Relaxed structures from a DFT study of self-trapped holes (a peroxide at charge +2) in amorphous In-Ga oxide (In:Ga = 2:1)

They can include metastable forms and reference structures, such as a clean host or a free molecule. Learned potentials proposed many of the starting structures, and made any amorphous part.

A periodic cell (Ga24In48O108, charge +2), relaxed in r2SCAN:
180
Lattice="13.1928 0 0 0 13.1928 0 0 0 13.1928" pbc="T T T"
O 4.506 10.42 0.027
O 11.945 2.545 0.107
O 12.117 8.377 0.213
In 8.211 9.264 0.179
O 3.98 2.752 0.298
In 4.993 6.957 0.263
In 11.306 12.144 0.293
Ga 0.443 1.532 0.51
O 9.385 3.295 0.486
In 1.861 6.971 0.516
O 6.633 2.554 0.599
In 3.19 11.915 0.647
In 8.048 12.287 0.724
In 0.466 9.671 0.843
O 9.595 0.518 0.918
O 6.716 7.948 0.9
Ga 10.84 4.637 1.037
Ga 10.614 7.754 1.137
O 1.757 0.255 1.154
O 4.58 0.23 1.417
Ga 5.273 3.602 1.36
O 5.642 5.333 1.389
In 7.626 6.009 1.365
O 11.706 2.991 1.492
O 12.376 0.527 1.62
O 1.392 2.898 1.554
O 9.75 6.069 1.623
O 3.735 7.95 1.62
O 7.13 10.597 1.566
In 5.215 9.547 1.787
In 8.306 2.051 1.866
O 9.367 9.028 1.919
O 1.877 10.819 1.921
O 12.169 10.987 1.905
O 12.251 5.316 2.236
O 1.057 7.886 2.215
In 3.077 1.593 2.27
O 7.285 0.215 2.428
Ga 0.34 4.035 2.582
In 0.526 12.469 2.728
O 4.307 11.236 2.794
O 4.36 3.162 2.93
O 11.322 7.85 2.917
Ga 5.556 12.68 2.966
Ga 11.557 1.507 3.097
In 10.922 9.945 3.165
O 7.291 3.205 3.3
O 1.582 5.221 3.391
O 7.568 6.313 3.38
In 12.969 6.781 3.633
In 2.73 7.645 3.6
In 7.914 9.817 3.568
O 9.379 11.303 3.612
O 9.706 1.568 3.675
O 6.034 8.822 3.69
O 12.686 2.879 3.798
In 9.698 6.452 3.778
Ga 2.735 10.819 3.808
O 2.088 0.757 3.958
O 4.275 6.316 3.979
O 4.801 0.82 4.051
Ga 5.995 6.934 4.075
Ga 5.761 2.473 4.25
O 9.763 4.407 4.226
O 12.374 0.229 4.298
O 6.569 11.648 4.254
In 8.323 12.963 4.336
In 3.326 4.493 4.446
O 1.049 11.306 4.388
Ga 8.612 2.981 4.64
O 3.391 9.306 4.626
O 9.083 8.207 4.787
O 11.828 9.807 4.992
O 1.091 7.561 5.073
O 7.193 1.559 5.219
O 11.418 6.405 5.239
Ga 3.381 0.353 5.327
In 0.613 1.832 5.256
O 5.221 3.887 5.282
In 5.36 10.28 5.347
O 3.548 11.706 5.45
O 2.324 3.107 5.625
In 12.552 11.628 5.603
In 11.08 4.376 5.844
O 6.391 6.894 5.889
O 7.378 9.729 6.024
In 10.788 8.401 6.158
Ga 7.821 7.958 6.26
O 12.118 2.591 6.406
O 9.329 2.928 6.369
O 8.897 12.896 6.369
In 10.44 1.103 6.674
O 4.346 1.193 6.692
O 1.717 0.736 6.765
In 5.483 5.142 6.872
O 3.581 6.097 6.887
Ga 0.843 7.652 6.864
In 6.391 0.775 6.999
In 2.547 10.627 7.052
O 11.908 12.941 7.077
O 4.583 9.758 7.233
Ga 2.912 2.301 7.292
O 10.319 10.182 7.325
O 6.413 11.913 7.334
O 9.183 7.561 7.434
O 0.51 11.034 7.374
In 8.405 11.058 7.395
O 12.34 8.176 7.643
O 0.674 6.022 7.725
O 11.013 4.711 7.941
O 7.226 4.761 7.884
In 4.044 7.845 7.926
O 2.055 8.673 7.883
O 4.111 3.697 8
O 1.401 3.191 8.217
In 0.495 13.013 8.293
In 8.678 3.311 8.417
In 2.395 5.052 8.351
In 12.252 3.088 8.483
Ga 5.172 11.222 8.541
O 3.444 11.908 8.46
O 7.203 1.761 8.611
In 11.975 10.165 8.552
O 10.304 1.901 8.687
O 5.829 7.108 8.666
In 12.117 6.25 8.834
O 7.987 9.741 9.09
Ga 9.217 8.242 9.161
O 12.875 1.37 9.475
O 3.207 1.496 9.547
Ga 6.975 5.682 9.475
O 2.934 6.779 9.691
O 12.085 11.924 9.695
In 4.694 3.013 9.864
O 4.929 9.995 9.947
O 8.949 12.367 9.851
O 5.576 12.602 9.889
In 10.804 0.363 10.005
O 10.549 7.045 9.959
Ga 3.353 12.909 10.05
In 1.372 2.461 10.209
O 12.939 4.209 10.2
O 8.435 4.45 10.214
O 7.963 7.165 10.188
In 6.339 8.527 10.227
O 10.321 9.608 10.203
O 1.506 12.461 10.153
O 0.04 9.607 10.271
In 7.358 0.548 10.363
O 5.559 4.881 10.426
In 1.558 8.168 10.449
O 2.938 4.13 10.655
Ga 8.884 10.726 10.726
O 13.051 6.897 10.754
Ga 4.06 5.893 10.931
Ga 0.227 11.418 10.911
O 6.043 2.143 11.155
O 8.893 1.771 11.397
In 11.561 8.407 11.417
In 9.342 6.037 11.462
O 5.042 7.42 11.474
O 7.325 9.996 11.603
In 5.48 11.251 11.61
Ga 12.778 5.25 11.695
O 3.818 12.798 11.905
O 11.32 0.427 11.982
In 7.646 3.41 11.994
O 1.314 2.121 12.192
O 6.773 12.851 12.375
O 11.105 5.286 12.474
O 1.68 8.623 12.482
O 7.734 5.386 12.621
O 9.667 7.861 12.615
O 9.488 11.116 12.716
O 13.106 11.286 12.668
In 5.205 1.101 12.795
Ga 10.197 1.732 12.761
In 2.354 3.847 12.817
O 3.376 5.766 12.757
O 0.791 5.241 13.064

A periodic cell (Ga24In48O108, charge +2), relaxed in HSE06:
180
Lattice="13.1928 0 0 0 13.1928 0 0 0 13.1928" pbc="T T T"
O 4.52 10.439 0.039
O 11.936 2.535 0.113
O 12.104 8.385 0.206
In 8.216 9.261 0.182
O 3.984 2.769 0.27
In 4.99 6.957 0.284
In 11.295 12.138 0.275
Ga 0.446 1.54 0.505
O 9.388 3.281 0.521
In 1.853 6.957 0.526
O 6.634 2.549 0.603
In 3.203 11.922 0.66
In 8.039 12.279 0.732
In 0.454 9.672 0.828
O 9.573 0.512 0.918
O 6.723 7.943 0.89
Ga 10.831 4.63 1.034
Ga 10.612 7.754 1.142
O 1.753 0.256 1.154
Ga 5.271 3.597 1.347
In 7.635 6.025 1.348
O 4.57 0.252 1.422
O 5.663 5.322 1.362
O 1.398 2.897 1.542
O 11.721 2.992 1.463
O 12.37 0.524 1.6
O 9.756 6.067 1.636
O 3.753 7.954 1.631
O 7.13 10.584 1.565
In 5.213 9.554 1.791
In 8.296 2.036 1.873
O 9.367 9.022 1.918
O 1.866 10.822 1.886
O 12.154 10.984 1.886
O 12.251 5.306 2.242
O 1.068 7.87 2.213
In 3.064 1.593 2.264
O 7.284 0.199 2.442
Ga 0.341 4.026 2.575
In 0.513 12.458 2.693
O 4.293 11.252 2.777
O 4.365 3.143 2.913
O 11.327 7.864 2.916
Ga 5.55 12.683 2.973
Ga 11.564 1.497 3.087
In 10.914 9.956 3.156
O 7.302 3.166 3.328
O 1.597 5.202 3.362
O 7.566 6.312 3.359
In 12.963 6.78 3.617
In 2.735 7.636 3.597
In 7.908 9.804 3.555
O 9.352 11.286 3.604
O 9.714 1.565 3.671
O 6.043 8.813 3.685
O 12.7 2.857 3.777
In 9.691 6.447 3.781
Ga 2.732 10.822 3.801
O 2.104 0.771 3.961
O 4.272 6.308 3.991
O 4.815 0.814 4.068
Ga 5.999 6.924 4.073
O 12.398 0.222 4.271
Ga 5.772 2.455 4.262
O 9.744 4.417 4.275
O 1.042 11.305 4.343
O 6.55 11.63 4.256
In 8.31 12.941 4.348
In 3.328 4.467 4.396
O 3.411 9.307 4.577
Ga 8.631 2.957 4.653
O 9.079 8.199 4.784
O 11.783 9.853 4.996
O 1.094 7.527 5.054
In 0.609 1.834 5.246
O 11.41 6.41 5.225
Ga 3.379 0.351 5.322
O 7.194 1.531 5.251
O 5.197 3.868 5.276
In 5.353 10.26 5.34
O 3.526 11.7 5.454
O 2.309 3.125 5.603
In 12.58 11.644 5.582
In 11.068 4.39 5.863
O 6.405 6.868 5.881
O 7.368 9.716 6.029
In 10.784 8.409 6.146
Ga 7.82 7.949 6.254
O 8.956 12.854 6.342
O 12.11 2.607 6.399
O 9.325 2.915 6.392
In 10.439 1.102 6.696
O 4.322 1.193 6.696
O 1.702 0.761 6.765
Ga 0.87 7.656 6.847
In 5.468 5.122 6.857
In 6.351 0.778 7.016
O 3.61 6.105 6.955
O 11.928 12.956 7.043
In 2.57 10.656 7.09
O 4.598 9.777 7.234
Ga 2.895 2.337 7.257
O 9.182 7.571 7.428
O 10.312 10.146 7.362
In 8.408 11.041 7.372
O 0.525 11.055 7.361
O 6.442 11.932 7.361
O 12.355 8.185 7.608
O 0.712 6.066 7.776
O 2.087 8.695 7.811
O 7.191 4.744 7.889
O 11.071 4.737 7.935
In 4.058 7.868 7.944
O 4.104 3.682 8.009
O 1.411 3.211 8.223
In 0.485 13.026 8.279
In 8.637 3.284 8.426
In 2.41 5.065 8.389
In 12.258 3.097 8.477
In 11.996 10.163 8.53
O 3.475 11.916 8.491
O 7.215 1.725 8.612
Ga 5.204 11.232 8.563
O 10.306 1.904 8.698
O 5.835 7.147 8.689
In 12.124 6.292 8.816
O 8.004 9.762 9.098
Ga 9.221 8.26 9.151
O 12.877 1.376 9.456
Ga 6.961 5.692 9.465
O 3.199 1.504 9.621
O 2.932 6.83 9.721
O 12.081 11.92 9.671
In 4.663 3.031 9.889
O 10.549 7.054 9.946
O 8.963 12.389 9.907
O 5.607 12.597 9.917
In 10.812 0.362 10.005
O 4.964 10.001 9.959
O 1.494 12.445 10.132
Ga 3.334 12.913 10.074
In 1.358 2.467 10.206
O 12.947 4.177 10.216
O 8.418 4.448 10.2
O 7.971 7.166 10.177
O 0.048 9.594 10.249
O 10.323 9.608 10.223
In 6.353 8.528 10.252
In 7.36 0.55 10.384
O 5.538 4.899 10.411
In 1.528 8.145 10.499
O 2.924 4.17 10.642
Ga 8.887 10.729 10.726
O 13.024 6.888 10.759
Ga 4.066 5.926 10.942
Ga 0.215 11.406 10.889
O 6.031 2.156 11.155
O 8.87 1.789 11.418
In 9.341 6.033 11.44
In 11.535 8.398 11.422
O 5.069 7.42 11.503
O 7.338 9.998 11.612
In 5.489 11.254 11.621
Ga 12.765 5.233 11.69
O 3.82 12.789 11.915
O 11.29 0.425 11.979
In 7.637 3.41 11.996
O 1.31 2.137 12.187
O 6.763 12.857 12.4
O 11.093 5.272 12.466
O 1.667 8.607 12.506
O 7.774 5.365 12.625
O 9.661 7.845 12.62
O 13.07 11.264 12.638
O 9.482 11.114 12.744
In 5.2 1.105 12.792
Ga 10.181 1.728 12.772
In 2.354 3.854 12.802
O 3.372 5.779 12.764
O 0.797 5.244 13.042

A periodic cell (Ga24In48O108, charge +1, net moment 1 μB), relaxed in r2SCAN:
180
Lattice="13.1928 0 0 0 13.1928 0 0 0 13.1928" pbc="T T T"
O 4.508 10.465 0.034
O 11.892 2.881 0.162
O 9.32 3.345 0.214
O 12.116 8.393 0.206
In 8.245 9.289 0.195
O 3.991 2.769 0.281
In 5.072 6.927 0.254
In 11.305 12.219 0.316
In 1.935 7.037 0.447
Ga 0.246 1.76 0.5
O 6.645 2.571 0.596
In 3.163 11.96 0.629
In 8.069 12.335 0.744
In 0.453 9.696 0.816
O 9.605 0.599 0.887
O 6.756 7.956 0.907
Ga 10.96 4.398 0.985
O 1.704 0.312 1.131
Ga 10.636 7.651 1.096
In 7.698 5.998 1.322
O 4.586 0.246 1.407
Ga 5.28 3.609 1.359
O 5.693 5.331 1.433
O 1.431 2.97 1.526
O 12.308 0.68 1.643
O 9.818 5.958 1.595
O 3.767 7.94 1.576
O 7.153 10.616 1.568
In 8.37 2.149 1.798
In 5.224 9.559 1.775
O 9.388 8.967 1.929
O 1.873 10.831 1.876
O 12.164 11.046 1.911
In 3.053 1.609 2.22
O 12.308 5.17 2.165
O 1.081 7.864 2.181
O 10.395 2.979 2.392
O 7.344 0.253 2.458
Ga 0.465 4.051 2.649
In 0.521 12.546 2.686
O 4.311 11.255 2.779
O 4.372 3.144 2.928
O 11.359 7.794 2.872
Ga 5.59 12.681 2.942
In 10.939 9.907 3.124
Ga 11.485 1.56 3.217
O 7.355 3.138 3.328
O 7.606 6.279 3.346
O 1.621 5.264 3.464
In 12.997 6.747 3.594
In 2.745 7.634 3.572
In 7.929 9.772 3.563
O 12.801 2.837 3.744
In 9.731 6.388 3.725
O 6.048 8.796 3.668
O 9.392 11.251 3.654
Ga 2.736 10.826 3.783
O 2.144 0.77 3.957
O 4.294 6.309 3.958
Ga 6.027 6.904 4.035
O 4.856 0.796 4.056
O 9.778 4.317 4.231
O 6.572 11.618 4.234
O 12.446 0.23 4.279
O 9.826 1.33 4.31
Ga 5.787 2.451 4.251
O 1.052 11.317 4.327
In 8.316 12.905 4.398
In 3.373 4.488 4.483
O 3.412 9.306 4.57
Ga 8.612 2.877 4.718
O 9.106 8.144 4.768
O 11.831 9.787 4.964
O 1.086 7.587 5.055
O 11.428 6.364 5.19
Ga 3.438 0.346 5.295
O 7.17 1.555 5.277
In 0.642 1.812 5.26
O 5.264 3.885 5.271
In 5.362 10.278 5.362
O 3.537 11.693 5.455
O 2.348 3.1 5.635
In 12.567 11.621 5.551
In 11.066 4.375 5.88
O 6.418 6.845 5.852
O 7.38 9.679 6.007
In 10.794 8.377 6.136
Ga 7.84 7.91 6.236
O 12.12 2.595 6.374
O 9.298 3.024 6.441
O 8.761 12.879 6.49
In 10.389 1.092 6.556
O 4.343 1.161 6.704
O 1.688 0.73 6.8
Ga 0.838 7.66 6.848
In 5.498 5.133 6.876
O 3.593 6.086 6.878
In 6.404 0.707 7.027
O 11.852 12.921 7.009
In 2.53 10.652 7.078
O 4.536 9.739 7.23
Ga 2.904 2.269 7.306
O 10.288 10.135 7.315
O 6.324 11.832 7.274
O 9.192 7.526 7.423
O 0.488 11.045 7.359
In 8.368 11.015 7.41
O 12.338 8.173 7.624
O 0.701 6.031 7.71
O 7.219 4.747 7.903
O 11.044 4.734 7.948
In 4.033 7.832 7.937
O 2.03 8.68 7.915
O 4.114 3.677 7.989
O 1.397 3.188 8.217
In 2.404 5.039 8.35
In 0.391 13.036 8.275
In 8.652 3.268 8.442
In 12.223 3.075 8.463
In 11.94 10.182 8.533
O 3.433 11.892 8.516
O 7.146 1.754 8.635
O 10.3 1.873 8.62
O 5.838 7.111 8.65
Ga 5.156 11.2 8.568
In 12.157 6.242 8.852
Ga 9.23 8.222 9.146
O 7.977 9.71 9.087
O 12.847 1.396 9.49
Ga 6.983 5.683 9.476
O 3.196 1.499 9.561
O 2.947 6.785 9.685
O 12.011 11.963 9.676
In 4.714 2.999 9.848
O 8.947 12.335 9.849
O 10.561 7.046 9.949
O 5.667 12.548 9.883
O 4.916 9.967 9.962
In 10.727 0.426 10.062
O 1.433 12.485 10.139
Ga 3.26 12.913 10.067
In 1.346 2.483 10.213
O 12.928 4.257 10.17
O 8.456 4.44 10.208
O 7.977 7.154 10.178
In 6.357 8.523 10.222
O 0.006 9.643 10.242
O 10.312 9.604 10.204
In 7.385 0.529 10.376
O 5.561 4.875 10.404
In 1.555 8.218 10.382
O 2.949 4.135 10.631
O 13.078 6.932 10.735
Ga 8.887 10.716 10.733
Ga 4.079 5.9 10.919
Ga 0.147 11.453 10.899
O 6.07 2.143 11.155
O 9.01 1.706 11.29
In 11.567 8.402 11.407
In 9.355 6.029 11.472
O 5.069 7.419 11.468
O 7.338 9.995 11.61
In 5.492 11.255 11.61
Ga 12.779 5.273 11.695
In 7.683 3.398 11.95
O 3.819 12.814 11.878
O 11.439 0.498 12.014
O 1.27 2.175 12.202
O 1.687 8.684 12.424
O 6.778 12.865 12.395
O 11.13 5.412 12.485
O 7.664 5.425 12.559
O 9.66 7.866 12.611
Ga 10.341 1.848 12.74
O 9.498 11.155 12.741
O 13.05 11.286 12.653
In 5.221 1.117 12.793
In 2.368 3.875 12.791
O 3.442 5.76 12.75
O 0.856 5.32 12.999

A periodic cell (Ga24In48O108), relaxed in r2SCAN:
180
Lattice="13.1928 0 0 0 13.1928 0 0 0 13.1928" pbc="T T T"
O 11.942 2.898 0.031
O 4.497 10.428 0.038
O 9.328 3.314 0.127
O 12.096 8.377 0.23
In 8.241 9.269 0.212
O 4.026 2.748 0.285
In 5.06 6.899 0.268
In 11.304 12.217 0.32
Ga 0.241 1.766 0.461
In 1.918 6.998 0.479
O 6.684 2.526 0.612
In 3.17 11.932 0.646
In 8.07 12.322 0.743
O 9.626 0.54 0.834
In 0.44 9.676 0.837
O 6.728 7.954 0.911
O 1.741 0.277 1.145
Ga 10.934 4.271 1.062
Ga 10.629 7.586 1.108
In 7.688 5.987 1.331
O 4.609 0.219 1.411
Ga 5.325 3.567 1.373
O 5.689 5.301 1.441
O 1.447 2.949 1.506
O 12.336 0.679 1.598
O 9.798 5.91 1.638
O 3.756 7.908 1.597
O 7.147 10.607 1.573
In 8.467 2.149 1.814
In 5.219 9.536 1.782
O 9.372 8.936 1.947
O 1.872 10.8 1.891
O 12.157 11.037 1.918
In 3.063 1.587 2.22
O 12.312 5.146 2.178
O 1.061 7.845 2.201
O 10.394 2.907 2.363
O 7.369 0.24 2.46
Ga 0.492 4.043 2.631
In 0.511 12.562 2.684
O 4.315 11.238 2.787
O 4.381 3.123 2.93
O 11.348 7.772 2.88
Ga 5.609 12.667 2.944
In 10.931 9.886 3.122
Ga 11.462 1.618 3.18
O 7.357 3.117 3.321
O 7.573 6.357 3.33
O 1.66 5.258 3.43
In 12.976 6.714 3.613
In 2.726 7.612 3.592
In 7.925 9.773 3.576
O 12.843 2.827 3.722
O 6.026 8.818 3.696
O 9.396 11.244 3.657
In 9.696 6.414 3.752
Ga 2.723 10.812 3.773
O 2.143 0.775 3.963
O 4.289 6.309 3.993
O 4.856 0.779 4.051
Ga 6.009 6.924 4.06
Ga 5.801 2.434 4.247
O 6.581 11.616 4.247
O 12.416 0.243 4.252
O 9.808 1.343 4.343
O 1.05 11.34 4.33
In 8.33 12.912 4.404
In 3.384 4.467 4.473
O 9.548 4.516 4.526
O 3.376 9.295 4.585
Ga 8.609 2.912 4.741
O 9.106 8.173 4.791
O 11.836 9.781 4.96
O 1.081 7.541 5.072
O 11.46 6.39 5.222
Ga 3.433 0.333 5.289
O 7.159 1.544 5.285
In 0.622 1.815 5.263
O 5.268 3.87 5.272
In 5.361 10.281 5.372
In 12.552 11.627 5.537
O 3.537 11.681 5.455
O 2.34 3.105 5.64
O 6.421 6.847 5.873
In 10.996 4.422 5.958
O 7.373 9.676 6.036
In 10.811 8.368 6.146
Ga 7.846 7.91 6.256
O 12.108 2.635 6.37
In 10.386 1.082 6.546
O 9.271 2.93 6.499
O 8.755 12.852 6.504
O 4.335 1.145 6.7
O 1.68 0.728 6.795
In 5.508 5.119 6.877
O 3.602 6.07 6.904
Ga 0.833 7.626 6.865
In 6.4 0.687 7.021
O 11.871 12.935 6.997
In 2.521 10.621 7.059
O 4.534 9.72 7.231
Ga 2.901 2.261 7.295
O 10.303 10.128 7.321
O 0.482 11.028 7.349
O 6.319 11.816 7.291
O 9.203 7.507 7.432
In 8.374 11.002 7.441
O 0.704 6.007 7.746
O 12.342 8.146 7.652
O 7.213 4.71 7.921
O 2.033 8.658 7.9
O 4.121 3.654 7.988
O 11.025 4.713 8.021
In 4.033 7.82 7.957
O 1.404 3.173 8.226
In 0.404 13.01 8.275
In 2.417 5.018 8.366
In 12.219 3.042 8.47
In 8.644 3.216 8.475
In 11.954 10.146 8.542
O 3.415 11.86 8.514
O 10.316 1.838 8.638
Ga 5.14 11.172 8.568
O 7.109 1.726 8.652
O 5.835 7.082 8.667
In 12.175 6.202 8.91
O 7.981 9.662 9.097
Ga 9.236 8.178 9.164
O 12.87 1.369 9.486
Ga 6.986 5.65 9.491
O 3.206 1.472 9.57
O 2.945 6.777 9.704
O 12.016 11.933 9.672
In 4.729 2.966 9.839
O 8.928 12.276 9.823
O 5.637 12.519 9.891
O 10.56 7.008 9.979
O 4.913 9.931 9.959
In 10.706 0.378 10.056
O 1.438 12.454 10.148
Ga 3.269 12.886 10.073
In 1.354 2.459 10.215
O 12.92 4.227 10.199
O 8.45 4.405 10.225
O 7.981 7.114 10.194
In 6.364 8.492 10.233
O 10.316 9.565 10.216
O 0.014 9.612 10.259
In 7.374 0.485 10.375
O 5.562 4.845 10.415
In 1.542 8.175 10.431
O 2.96 4.121 10.625
O 13.073 6.886 10.791
Ga 8.893 10.678 10.756
Ga 4.082 5.876 10.926
Ga 0.146 11.43 10.907
O 6.069 2.112 11.163
O 9.013 1.641 11.251
In 11.557 8.361 11.433
In 9.353 5.981 11.507
O 5.072 7.392 11.48
O 7.328 9.96 11.618
In 5.482 11.217 11.615
Ga 12.744 5.191 11.761
O 3.821 12.78 11.889
O 11.456 0.466 11.987
In 7.676 3.362 11.958
O 1.339 2.118 12.198
O 6.775 12.822 12.387
O 1.682 8.652 12.462
O 7.64 5.402 12.572
O 11.116 5.418 12.558
O 9.641 7.831 12.635
Ga 10.366 1.833 12.704
O 9.492 11.113 12.722
O 13.044 11.258 12.66
In 5.234 1.086 12.802
In 2.395 3.844 12.793
O 3.435 5.742 12.753
O 0.868 5.272 13.021

A periodic cell (Ga24In48O108, charge +1, net moment 1 μB), relaxed in HSE06:
180
Lattice="13.1928 0 0 0 13.1928 0 0 0 13.1928" pbc="T T T"
O 4.528 10.483 0.044
O 11.864 2.875 0.17
O 12.111 8.395 0.195
In 8.253 9.287 0.198
O 3.983 2.783 0.257
O 9.31 3.34 0.259
In 5.064 6.936 0.274
In 11.291 12.206 0.298
In 1.924 7.029 0.45
Ga 0.227 1.776 0.495
O 6.632 2.572 0.594
In 3.181 11.964 0.643
In 0.444 9.701 0.789
In 8.061 12.325 0.753
O 9.578 0.601 0.897
O 6.764 7.952 0.892
Ga 10.95 4.409 0.961
O 1.708 0.306 1.136
Ga 10.637 7.661 1.105
Ga 5.266 3.61 1.344
In 7.705 6.014 1.301
O 4.579 0.27 1.412
O 5.707 5.324 1.4
O 1.419 2.966 1.517
O 12.302 0.666 1.622
O 9.822 5.967 1.599
O 3.781 7.952 1.584
O 7.153 10.601 1.567
In 8.335 2.129 1.798
In 5.223 9.569 1.78
O 1.864 10.826 1.834
O 9.393 8.967 1.927
O 12.151 11.039 1.891
In 3.035 1.607 2.213
O 12.297 5.155 2.161
O 1.098 7.835 2.181
O 10.394 2.939 2.393
O 7.339 0.231 2.471
Ga 0.448 4.035 2.646
In 0.514 12.526 2.647
O 4.296 11.273 2.763
O 4.369 3.13 2.911
O 11.371 7.808 2.872
Ga 5.584 12.687 2.953
In 10.935 9.915 3.121
Ga 11.494 1.518 3.221
O 7.599 6.281 3.32
O 7.365 3.097 3.352
O 1.61 5.234 3.455
In 7.925 9.76 3.546
In 12.995 6.742 3.583
In 2.75 7.635 3.57
O 9.368 11.235 3.642
O 12.798 2.806 3.728
In 9.721 6.372 3.728
O 6.057 8.789 3.66
Ga 2.741 10.831 3.783
O 2.157 0.787 3.963
O 4.286 6.301 3.961
Ga 6.026 6.894 4.028
O 4.867 0.794 4.075
O 6.555 11.605 4.24
O 12.47 0.207 4.254
O 9.834 1.317 4.318
Ga 5.8 2.435 4.266
O 9.75 4.336 4.285
O 1.05 11.311 4.279
In 3.369 4.464 4.432
In 8.313 12.888 4.408
O 3.439 9.309 4.528
Ga 8.632 2.865 4.735
O 9.106 8.132 4.762
O 1.095 7.565 5.039
O 11.791 9.827 4.971
O 11.431 6.364 5.173
Ga 3.433 0.346 5.296
O 7.173 1.535 5.309
In 0.641 1.817 5.252
O 5.238 3.869 5.262
In 5.36 10.262 5.36
In 12.603 11.627 5.534
O 3.517 11.691 5.464
O 2.337 3.118 5.617
O 6.429 6.819 5.839
In 11.051 4.382 5.888
O 7.369 9.662 6.01
In 10.796 8.374 6.121
Ga 7.841 7.895 6.222
O 12.12 2.608 6.369
O 9.3 2.992 6.469
O 8.819 12.826 6.464
In 10.391 1.083 6.572
O 4.323 1.164 6.711
O 1.678 0.756 6.799
Ga 0.865 7.666 6.835
In 5.487 5.113 6.86
O 3.624 6.095 6.941
In 6.37 0.715 7.044
O 11.878 12.931 6.975
In 2.558 10.676 7.122
O 4.553 9.756 7.234
Ga 2.894 2.307 7.275
O 0.51 11.063 7.346
O 6.353 11.851 7.299
O 9.19 7.529 7.41
O 10.283 10.087 7.354
In 8.372 10.99 7.379
O 12.354 8.178 7.59
O 0.737 6.071 7.754
O 7.186 4.729 7.907
O 11.089 4.751 7.935
O 2.061 8.699 7.866
O 4.111 3.665 8.002
In 4.049 7.853 7.956
O 1.413 3.207 8.221
In 0.388 13.047 8.259
In 8.625 3.247 8.449
In 2.419 5.052 8.38
In 12.224 3.079 8.454
In 11.964 10.178 8.51
O 7.175 1.715 8.635
O 10.309 1.873 8.638
Ga 5.191 11.213 8.593
O 3.466 11.901 8.552
O 5.846 7.148 8.672
In 12.164 6.267 8.835
Ga 9.239 8.239 9.126
O 7.997 9.732 9.092
O 12.859 1.402 9.47
Ga 6.97 5.691 9.466
O 3.188 1.51 9.639
O 12.014 11.96 9.647
O 2.947 6.831 9.712
In 4.679 3.023 9.881
O 10.564 7.058 9.93
O 8.967 12.362 9.915
O 5.711 12.539 9.913
O 4.954 9.974 9.974
In 10.74 0.421 10.059
O 1.423 12.467 10.119
Ga 3.239 12.92 10.095
In 1.335 2.494 10.208
O 12.929 4.249 10.165
O 8.441 4.441 10.193
O 7.987 7.158 10.159
In 6.373 8.524 10.245
O 0.016 9.634 10.217
O 10.318 9.606 10.222
In 7.391 0.538 10.399
O 5.538 4.898 10.39
In 1.531 8.201 10.414
O 2.932 4.171 10.627
O 13.055 6.932 10.731
Ga 8.887 10.713 10.72
Ga 4.082 5.934 10.932
Ga 0.137 11.44 10.874
O 6.059 2.16 11.155
O 8.984 1.738 11.317
In 9.352 6.036 11.445
In 11.545 8.394 11.408
O 5.093 7.423 11.495
O 7.356 9.997 11.618
In 5.507 11.259 11.622
Ga 12.769 5.266 11.68
O 3.824 12.805 11.888
O 11.401 0.495 12.012
In 7.69 3.402 11.955
O 1.242 2.202 12.196
O 1.676 8.669 12.435
O 6.77 12.875 12.422
O 11.115 5.397 12.456
O 7.699 5.413 12.555
O 9.661 7.858 12.615
O 13.014 11.268 12.621
In 5.216 1.123 12.79
Ga 10.316 1.843 12.757
In 2.359 3.882 12.78
O 3.433 5.776 12.758
O 9.494 11.154 12.782
O 0.856 5.324 12.974
